Relaxed surfaces of AgLiAs2Te2Sr4 (Pmmn)

Miller indices refer to the conventional cell with roughly a = 4.5 Å, b = 16.1 Å, c = 7.8 Å. A slab's termination, or an adsorbate's site, needn't be the most stable one. Unless it was free, the lattice is the bulk crystal's, which may come from another functional.

A (021) slab (4 Ag, 8 As, 4 Li, 16 Sr and 8 Te atoms), relaxed in r2SCAN+rVV10:
40
Lattice="4.5586 0 0 0 22.5476 0 0 0 25.8215" pbc="T T F"
As 1.14 0.673 7.984
Sr 3.419 21.027 8.138
Te 1.14 18.47 8.316
Li 3.419 13.074 8.386
Sr 1.14 3.837 8.568
Te 1.14 7.103 8.729
Ag 3.419 1.59 8.828
Sr 3.419 16.317 9.021
As 1.14 13.492 9.374
Sr 1.14 10.164 9.509
As 3.419 3.475 10.826
Sr 3.419 6.63 11.04
Sr 1.14 0.902 11.127
Ag 1.14 15.481 11.3
Te 3.419 21.075 11.476
Te 3.419 9.893 11.684
Sr 1.14 18.809 11.656
Li 1.14 4.175 11.836
Sr 3.419 13.197 11.783
As 3.419 16.436 12.226
As 1.14 6.112 13.595
Sr 1.14 9.351 14.038
Li 3.419 18.372 13.985
Te 1.14 12.655 14.137
Sr 3.419 3.739 14.166
Te 1.14 1.472 14.345
Ag 3.419 7.066 14.522
Sr 3.419 21.645 14.694
Sr 1.14 15.918 14.782
As 1.14 19.073 14.995
Sr 3.419 12.383 16.313
As 3.419 9.056 16.447
Sr 1.14 6.23 16.8
Ag 1.14 20.958 16.993
Te 3.419 15.445 17.092
Sr 3.419 18.711 17.253
Li 1.14 9.474 17.436
Te 3.419 4.077 17.505
Sr 1.14 1.521 17.683
As 3.419 21.874 17.838

A (021) slab (4 Ag, 8 As, 4 Li, 16 Sr and 8 Te atoms), relaxed in r2SCAN+rVV10:
40
Lattice="4.5586 0 0 0 22.5476 0 0 0 25.6527" pbc="T T F"
As 3.419 20.534 8.007
Sr 1.14 18.299 8.055
Te 3.419 15.711 8.307
Sr 3.419 1.118 8.434
Te 3.419 4.387 8.576
Li 1.14 21.345 8.603
Ag 1.14 10.251 8.662
Sr 1.14 13.551 8.876
Sr 3.419 7.492 9.263
As 3.419 10.821 9.458
As 1.14 0.637 10.594
Sr 1.14 3.849 10.874
Sr 3.419 20.73 11.073
Li 3.419 12.77 11.297
Te 1.14 18.359 11.355
Te 1.14 7.127 11.484
Ag 3.419 1.549 11.666
Sr 3.419 16.074 11.671
Sr 1.14 10.395 11.878
As 1.14 13.582 12.084
As 3.419 3.442 13.569
Sr 3.419 6.628 13.775
Sr 1.14 0.949 13.982
Ag 1.14 15.474 13.986
Te 3.419 9.896 14.169
Te 3.419 21.212 14.297
Li 1.14 4.253 14.356
Sr 1.14 18.84 14.58
Sr 3.419 13.174 14.779
As 3.419 16.386 15.058
As 1.14 6.203 16.195
Sr 1.14 9.531 16.39
Sr 3.419 3.472 16.777
Ag 3.419 6.772 16.991
Li 3.419 18.226 17.05
Te 1.14 12.636 17.077
Sr 1.14 15.906 17.219
Te 1.14 1.312 17.346
As 1.14 19.037 17.646
Sr 3.419 21.272 17.598

A (011) slab (4 Ag, 8 As, 4 Li, 16 Sr and 8 Te atoms), relaxed in r2SCAN+rVV10:
40
Lattice="4.5586 0 0 0 17.9318 0 0 0 29.5229" pbc="T T F"
Li 3.419 9.308 7.997
Sr 3.419 3.513 8.315
As 1.14 10.483 8.93
Sr 3.419 12.739 9.129
Te 3.419 6.445 9.199
Te 1.14 15.249 9.23
As 1.14 2.098 9.831
Sr 3.419 17.495 9.777
Sr 3.419 9.278 11.012
Ag 1.14 11.678 11.245
Ag 3.419 2.657 11.289
Sr 1.14 5.247 11.347
As 3.419 12.357 12.513
Sr 1.14 14.676 12.549
Te 1.14 8.016 13.038
Te 3.419 17.073 12.964
Sr 1.14 1.51 13.339
As 3.419 3.893 13.589
Sr 1.14 11.012 14.435
Li 1.14 4.517 14.663
Li 3.419 13.415 14.86
Sr 3.419 6.92 15.088
As 1.14 14.039 15.934
Sr 3.419 16.422 16.184
Te 3.419 9.916 16.485
Te 1.14 0.859 16.559
Sr 3.419 3.256 16.973
As 1.14 5.575 17.01
Sr 3.419 12.684 18.176
Ag 1.14 15.275 18.234
Ag 3.419 6.254 18.278
Sr 1.14 8.654 18.511
Sr 1.14 0.437 19.745
As 3.419 15.834 19.691
Te 3.419 2.683 20.293
Te 1.14 11.486 20.324
Sr 1.14 5.193 20.394
As 3.419 7.448 20.593
Sr 1.14 14.419 21.208
Li 1.14 8.624 21.526

A (183) slab (14 Ag, 28 As, 14 Li, 56 Sr and 28 Te atoms), relaxed in r2SCAN+rVV10:
140
Lattice="15.7894 0 0 0.0076 24.3211 0 0 0 24.5572" pbc="T T F"
Te 0.178 3.324 7.547
Te 8.055 3.289 7.578
Te 7.749 15.467 7.558
Te 15.626 15.462 7.574
As 5.358 9.44 7.812
Sr 1.068 18.415 7.839
Sr 1.498 0.276 7.872
Sr 9.442 0.273 7.885
Sr 6.783 6.239 7.884
Sr 14.723 6.279 7.89
Li 0.049 9.208 7.882
As 13.417 9.349 7.948
Sr 6.415 12.427 7.863
Sr 14.244 12.44 7.889
Sr 9.033 18.418 7.939
Li 7.835 21.296 7.882
As 10.273 21.522 7.901
As 2.557 21.589 7.889
Ag 7.826 9.119 8.147
Ag 0.084 21.325 8.14
Li 11.915 7.613 9.069
Li 3.906 19.754 9.081
Te 11.988 1.529 9.187
Te 4.039 1.6 9.212
Ag 4.079 7.582 9.194
Sr 10.71 10.56 9.211
Te 3.851 13.731 9.169
Te 11.722 13.712 9.231
Ag 11.727 19.722 9.19
Sr 12.964 22.683 9.186
Sr 10.541 4.462 9.294
Sr 2.628 4.563 9.295
As 1.425 7.66 9.328
Sr 5.298 16.67 9.333
Sr 13.139 16.668 9.263
As 6.469 19.788 9.349
As 9.362 7.532 9.419
Sr 2.894 10.611 9.374
As 14.362 19.708 9.405
Sr 5.037 22.807 9.39
Sr 14.591 2.898 10.523
Sr 9.09 15.022 10.537
Sr 6.694 2.845 10.562
Te 0.071 11.961 10.632
Sr 1.227 15.035 10.565
As 2.559 18.062 10.633
Te 7.86 24.109 10.641
As 13.19 5.885 10.654
Te 7.915 11.969 10.678
Te 15.764 24.149 10.677
As 5.374 5.82 10.756
As 10.494 17.947 10.777
Ag 0.058 5.916 10.91
Li 7.949 5.961 10.922
Sr 6.559 8.958 10.945
Sr 14.556 8.952 10.868
Ag 7.844 18.08 10.92
Li 15.758 18.102 10.937
Sr 1.347 21.145 10.947
Sr 9.147 21.092 10.855
Sr 2.729 1.094 12.205
Sr 10.608 1.128 12.206
As 9.297 4.206 12.23
Te 11.858 10.223 12.193
Sr 5.159 13.288 12.185
Sr 13.104 13.252 12.225
As 14.363 16.357 12.238
Te 11.832 22.414 12.202
As 1.438 4.134 12.32
Ag 12.018 4.139 12.284
Li 4.066 4.197 12.261
Sr 2.697 7.24 12.333
As 6.503 16.285 12.327
Li 11.735 16.295 12.296
Ag 3.783 16.353 12.273
Sr 10.642 7.204 12.373
Te 3.943 10.268 12.364
Sr 5.193 19.363 12.351
Sr 13.072 19.397 12.353
Te 3.977 22.398 12.355
Li 0.042 2.389 13.62
Ag 7.956 2.411 13.637
Sr 9.242 11.533 13.612
Li 7.852 14.53 13.635
Ag 15.743 14.575 13.647
Sr 14.462 23.668 13.611
Sr 1.245 11.54 13.689
Sr 6.661 23.72 13.703
As 5.307 2.544 13.78
As 10.426 14.672 13.802
As 13.242 2.429 13.924
Te 7.885 8.523 13.879
Te 15.729 8.531 13.925
As 2.611 14.607 13.903
Te 0.045 20.663 13.88
Te 7.948 20.703 13.916
Sr 6.71 5.469 14.02
Sr 14.574 5.456 13.993
Sr 1.21 17.594 14.034
Sr 9.106 17.646 13.995
As 6.439 12.96 15.139
As 9.332 0.704 15.209
As 1.439 0.784 15.152
Sr 10.503 3.821 15.224
Sr 12.906 9.88 15.183
As 14.376 12.831 15.229
Sr 10.772 22.005 15.167
Sr 2.661 3.824 15.294
Te 4.079 6.78 15.326
Sr 5.09 9.931 15.346
Sr 13.173 15.928 15.262
Sr 5.26 16.03 15.263
Te 11.761 18.892 15.345
Ag 4.074 0.769 15.367
Te 11.95 6.76 15.388
Ag 11.722 12.91 15.363
Te 3.812 18.963 15.37
Sr 2.845 22.129 15.371
Li 11.895 0.738 15.476
Li 3.885 12.878 15.488
Ag 7.975 11.372 16.41
Ag 15.725 23.488 16.417
Sr 6.768 2.074 16.618
As 2.384 11.142 16.61
Sr 14.733 2.077 16.718
Sr 1.557 8.052 16.668
Sr 9.386 8.064 16.694
As 10.443 11.051 16.745
Li 15.752 11.283 16.675
Sr 1.077 14.212 16.667
Sr 9.018 14.252 16.673
Sr 6.359 20.218 16.672
Sr 14.303 20.215 16.685
As 13.252 23.223 16.668
As 5.536 23.291 16.656
Li 7.974 23.517 16.675
Te 0.175 5.029 16.983
Te 8.052 5.025 16.999
Te 7.746 17.202 16.98
Te 15.623 17.167 17.01

A (140) slab (8 Ag, 16 As, 8 Li, 32 Sr and 16 Te atoms), relaxed in r2SCAN+rVV10:
80
Lattice="7.8919 0 0 0 24.326 0 0 0 26.0407" pbc="T T F"
Te 2.105 6.028 7.527
Te 1.864 18.235 7.639
Sr 0.93 9.011 7.827
As 7.349 12.203 7.848
Li 1.937 24.043 7.844
Sr 3.513 3.042 7.854
Sr 0.513 15.198 7.908
Sr 3.165 21.16 7.931
As 4.39 24.298 7.876
Ag 1.927 11.919 8.077
Li 6.036 10.363 9.023
Ag 5.886 22.494 9.148
Te 6.038 4.331 9.174
Sr 4.567 7.25 9.238
Te 5.832 16.506 9.186
Sr 6.977 1.167 9.333
As 3.511 10.336 9.278
Sr 4.768 13.402 9.268
Sr 7.275 19.454 9.341
As 0.641 22.531 9.364
Te 1.899 2.551 10.607
Sr 0.767 5.634 10.573
As 7.231 8.638 10.643
Sr 3.225 17.774 10.624
Ag 2.007 8.711 10.833
Te 2.001 14.742 10.756
As 4.515 20.792 10.776
Sr 3.298 23.929 10.805
Sr 0.625 11.739 10.871
Li 1.91 20.914 10.978
Sr 4.595 3.908 12.123
As 3.419 6.948 12.239
Li 6.017 6.933 12.233
Sr 7.169 16.092 12.198
Te 5.927 0.928 12.347
Sr 4.665 10.02 12.273
Te 5.886 13.067 12.28
As 0.655 19.102 12.328
Ag 5.874 19.09 12.329
Sr 7.119 22.16 12.315
Sr 0.773 2.166 13.726
Ag 2.018 5.236 13.712
As 7.237 5.224 13.712
Te 1.965 23.398 13.694
Sr 0.722 8.234 13.843
Te 2.006 11.259 13.76
Sr 3.227 14.306 13.768
Li 1.874 17.393 13.808
As 4.473 17.378 13.801
Sr 3.297 20.418 13.918
Li 5.982 3.412 15.063
Sr 4.594 0.397 15.236
Sr 7.267 12.587 15.17
Ag 5.884 15.615 15.208
As 3.377 3.534 15.265
Te 5.891 9.584 15.284
Sr 4.667 6.552 15.416
As 0.661 15.688 15.398
Te 5.993 21.775 15.433
Sr 7.125 18.692 15.468
As 7.251 1.795 16.677
Sr 0.617 4.873 16.7
Sr 0.914 23.159 16.708
Sr 3.124 10.924 16.773
As 4.381 13.99 16.762
Sr 3.325 17.076 16.803
Ag 2.006 1.832 16.893
Te 2.059 7.82 16.855
Te 1.854 19.995 16.867
Li 1.856 13.963 17.018
Ag 5.965 12.407 17.964
Sr 4.727 3.166 18.11
Sr 7.379 9.128 18.133
As 3.502 0.028 18.164
Li 5.954 0.283 18.197
As 0.543 12.123 18.193
Sr 6.962 15.316 18.214
Sr 4.379 21.284 18.186
Te 6.028 6.091 18.402
Te 5.787 18.298 18.514

A (100) slab (6 Ag, 12 As, 6 Li, 24 Sr and 12 Te atoms), relaxed in r2SCAN+rVV10:
60
Lattice="7.8919 0 0 0 16.1018 0 0 0 26.7964" pbc="T T F"
Li 4.321 5.666 6.607
Te 5.752 7.839 7.358
Te 5.981 15.973 7.409
As 2.875 4.05 7.734
Sr 3.296 10.009 7.807
As 0.962 12.032 7.786
Ag 6.319 12.23 7.814
Sr 3.311 14.137 7.762
Sr 0.512 2.026 7.927
Sr 0.476 5.982 8.036
Sr 4.637 2.024 9.537
Sr 7.229 9.972 9.765
As 4.581 12.068 9.807
Te 2.034 0.041 9.937
Sr 4.559 5.972 9.943
Sr 7.297 14.224 9.912
Te 1.96 8.048 9.986
Li 1.972 12.065 10.027
As 7.137 3.989 10.057
Ag 1.958 3.995 10.178
Te 5.898 0.146 12.143
Ag 5.983 12.054 12.077
Li 5.883 3.795 12.249
Te 5.92 8.046 12.155
As 0.75 12.113 12.23
Sr 3.368 14.177 12.217
Sr 0.616 6.021 12.35
Sr 3.293 10.007 12.293
Sr 0.719 1.962 12.363
As 3.315 4.03 12.394
Sr 7.273 10.08 14.4
As 4.573 12.071 14.355
Sr 7.169 14.139 14.386
Sr 4.52 1.925 14.532
As 7.139 3.988 14.519
Sr 4.595 6.094 14.457
Li 2.006 12.306 14.501
Te 1.969 8.056 14.595
Te 1.991 15.955 14.606
Ag 1.905 4.048 14.672
Ag 5.93 12.106 16.571
Li 5.917 4.036 16.723
As 0.751 12.113 16.692
Sr 0.591 1.877 16.838
Te 5.928 8.053 16.763
Sr 3.33 10.129 16.807
Te 5.855 16.06 16.812
As 3.307 4.033 16.943
Sr 0.659 6.129 16.984
Sr 3.251 14.077 17.213
Sr 7.412 10.119 18.714
Sr 7.376 14.075 18.823
Ag 1.57 3.871 18.935
Sr 4.592 6.092 18.943
Sr 4.577 1.964 18.988
As 6.926 4.069 18.963
As 5.014 12.051 19.015
Te 1.907 0.128 19.34
Te 2.136 8.262 19.391
Li 3.567 10.435 20.142

A (121) slab (6 Ag, 12 As, 6 Li, 24 Sr and 12 Te atoms), relaxed in r2SCAN+rVV10:
60
Lattice="9.1139 0 0 -4.5536 17.933 0 0 0 26.0578" pbc="T T F"
Li 1.018 17.537 7.926
Ag -3.386 16.833 8.066
Sr 5.683 5.49 8.405
Sr 1.142 5.562 8.352
As 3.321 16.338 8.874
As -1.057 16.282 9.032
Sr 1.149 14.075 9.131
Te 3.426 11.587 9.239
Sr -3.403 13.999 9.25
Te 5.673 2.546 9.254
Te 1.154 2.705 9.326
Te -1.13 11.594 9.269
Sr 1.15 9.382 9.811
As -1.126 6.887 9.949
As 3.397 6.894 9.95
Sr 5.701 9.337 9.868
Sr -3.452 17.765 10.91
Sr 1.188 17.676 10.975
Ag 3.463 15.279 11.272
Sr 7.957 3.749 11.392
Ag 5.676 6.334 11.383
Li 1.15 6.396 11.373
Li -1.183 15.356 11.374
Sr 3.421 3.731 11.483
As 1.103 14.616 12.422
Sr -1.107 12.222 12.539
Sr 3.399 12.254 12.51
As -3.374 14.54 12.502
Te 3.413 0.806 13.006
Te 1.153 9.787 12.996
Te 7.98 0.932 13.052
Te 5.687 9.884 13.061
Sr -1.166 7.449 13.518
Sr 3.441 7.416 13.548
As 1.101 5.131 13.555
As 5.737 5.055 13.636
Sr 3.419 15.94 14.575
Li -1.091 4.315 14.684
Ag 1.164 13.336 14.674
Li 5.69 13.274 14.685
Sr -1.117 15.922 14.666
Ag 3.377 4.392 14.786
Sr 1.179 1.906 15.148
Sr 5.652 1.995 15.083
As -1.148 12.784 16.109
As 3.443 12.777 16.108
Sr 1.14 10.334 16.189
Sr 5.691 10.288 16.246
Te -3.428 16.965 16.732
Sr 1.13 5.672 16.808
Te -1.144 8.077 16.789
Te 3.414 8.084 16.819
Te 1.168 17.125 16.804
Sr 5.691 5.596 16.927
As 7.898 3.389 17.026
As 3.519 3.333 17.184
Sr -3.416 14.109 17.706
Sr 1.157 14.181 17.653
Ag 1.112 2.838 17.992
Li 5.823 2.134 18.132
